Relaxed crystal structures

Lu2ZnO4 (Fd-3m), relaxed in r2SCAN:
{"group": "Fd-3m", "origin": 2, "cell": {"a": 9.089}, "sites": [["Lu", "16d", 0.5, 0.5, 0.5], ["Zn", "8a", 0.125, 0.125, 0.125], ["O", "32e", 0.2561, 0.2561, 0.2561]]}

Lu2MgO4 (Fd-3m), relaxed in r2SCAN:
{"group": "Fd-3m", "origin": 2, "cell": {"a": 9.112}, "sites": [["Lu", "16d", 0.5, 0.5, 0.5], ["Mg", "8a", 0.125, 0.125, 0.125], ["O", "32e", 0.2563, 0.2563, 0.2563]]}

BaLu2O4 (Fd-3m), relaxed in r2SCAN:
{"group": "Fd-3m", "origin": 2, "cell": {"a": 9.787}, "sites": [["Lu", "16d", 0.5, 0.5, 0.5], ["Ba", "8a", 0.125, 0.125, 0.125], ["O", "32e", 0.2714, 0.2714, 0.2714]]}

YbLu2O4 (Fd-3m), relaxed in r2SCAN:
{"group": "Fd-3m", "origin": 2, "cell": {"a": 9.415}, "sites": [["Lu", "16d", 0.5, 0.5, 0.5], ["Yb", "8a", 0.125, 0.125, 0.125], ["O", "32e", 0.2633, 0.2633, 0.2633]]}
